Relaxed structures: In0.9375Al0.0625As0.6875Sb0.3125/GaSb on GaSb(001)

Each layer is strained to the substrate's lattice, and an alloy is one quasirandom cell.

A superlattice of the two layers (AlAs15Ga24In23Sb33), relaxed in r2SCAN:
96
Lattice="8.6394 0 0 0 8.6394 0 0 0 37.2127" pbc="T T T"
In 0.001 4.352 0.649
In 4.324 4.31 0.687
In 0.091 8.597 0.826
In 4.214 8.629 0.818
Sb 2.146 4.338 2.377
Sb 6.499 4.349 2.385
Sb 6.467 8.593 2.441
As 2.158 8.587 2.458
In 2.106 2.083 3.982
In 6.549 2.172 4.073
In 2.179 6.517 4.11
In 6.449 6.448 4.201
As 0.03 2.148 5.58
As 0.017 6.489 5.631
Sb 4.302 2.248 5.689
As 4.293 6.384 5.731
In 0.004 0.022 7.117
In 0.015 4.299 7.101
Al 4.308 4.41 7.22
In 4.32 8.562 7.214
As 2.232 4.316 8.57
As 6.411 4.316 8.569
As 2.131 0.012 8.657
As 6.512 0.011 8.653
In 2.176 2.185 10.149
In 2.096 6.459 10.087
In 6.551 6.472 10.104
In 6.462 2.171 10.164
As 4.306 2.133 11.706
As 0.011 2.164 11.662
As 0.015 6.486 11.654
Sb 4.311 6.495 11.739
In 0.003 4.339 13.147
In 0.07 8.631 13.2
In 4.324 4.207 13.294
In 4.223 0.101 13.379
Sb 6.524 0.004 14.923
Sb 2.113 4.323 14.934
Sb 6.533 4.33 14.942
As 2.09 8.636 14.908
In 2.031 2.063 16.523
In 6.622 2.16 16.632
In 2.147 6.575 16.572
In 6.482 6.494 16.676
Sb 4.298 2.149 18.146
As 0.038 2.145 18.234
As 0.023 6.506 18.17
As 4.29 6.517 18.156
Ga 0.028 4.344 19.49
Ga 4.292 4.43 19.525
Ga 0.005 8.628 19.528
Ga 4.317 8.559 19.571
Sb 6.487 4.346 21.003
Sb 2.153 4.349 21.057
Sb 2.151 8.619 21.066
Sb 6.49 8.617 21.055
Ga 2.162 2.165 22.548
Ga 6.477 2.173 22.524
Ga 2.14 6.483 22.598
Ga 6.501 6.468 22.575
Sb 4.325 2.163 24.065
Sb 8.634 2.165 24.062
Sb 4.325 6.476 24.08
Sb 8.635 6.477 24.117
Ga 4.322 0.002 25.594
Ga 8.636 0.013 25.605
Ga 4.321 4.317 25.595
Ga 8.638 4.308 25.606
Sb 2.162 0.004 27.12
Sb 6.477 0.004 27.121
Sb 2.162 4.314 27.114
Sb 6.477 4.314 27.115
Ga 2.161 2.165 28.642
Ga 6.478 2.163 28.638
Ga 2.161 6.472 28.635
Ga 6.477 6.475 28.631
Sb 4.323 2.168 30.153
Sb 8.636 2.166 30.155
Sb 4.323 6.468 30.155
Sb 8.635 6.469 30.15
Ga 4.32 0.003 31.651
Ga 4.33 4.314 31.692
Ga 8.628 4.318 31.691
Ga -0.001 8.636 31.654
Sb 2.162 0.001 33.162
Sb 6.477 0.001 33.167
Sb 2.159 4.311 33.19
Sb 6.478 4.312 33.238
Ga 2.151 2.145 34.703
Ga 6.484 2.121 34.741
Ga 2.174 6.486 34.679
Ga 6.466 6.512 34.719
Sb 0.016 2.108 36.246
Sb 4.299 2.114 36.225
Sb 0.019 6.526 36.177
Sb 4.301 6.508 36.22
